Relaxed structures from a DFT study of the gas-phase ligand exchange Ga(CH3)3 + SiH2Cl2 → Ga(CH3)2Cl + SiH2ClCH3

They can include metastable forms and fragments. Learned potentials proposed many of the starting structures.

The products' complex (3 C, 2 Cl, 1 Ga, 11 H and 1 Si atoms, singlet), relaxed in ωB97X-D3(BJ):
18
pbc="F F F"
Ga 1.137 -0.821 -0.406
C 1.768 -2.554 0.24
H 1.139 -3.379 -0.13
H 1.768 -2.574 1.34
H 2.8 -2.731 -0.102
C -1.429 2.252 0.31
H -1.691 3.241 0.72
H -0.411 2.302 -0.099
H -2.138 2.013 -0.496
C 0.432 -0.27 -2.146
H 1.263 -0.088 -2.847
H -0.143 0.663 -2.058
H -0.218 -1.045 -2.579
Cl 1.902 0.872 0.776
Si -1.527 0.993 1.661
H -0.538 1.159 2.741
H -2.893 0.892 2.225
Cl -1.223 -0.926 0.849
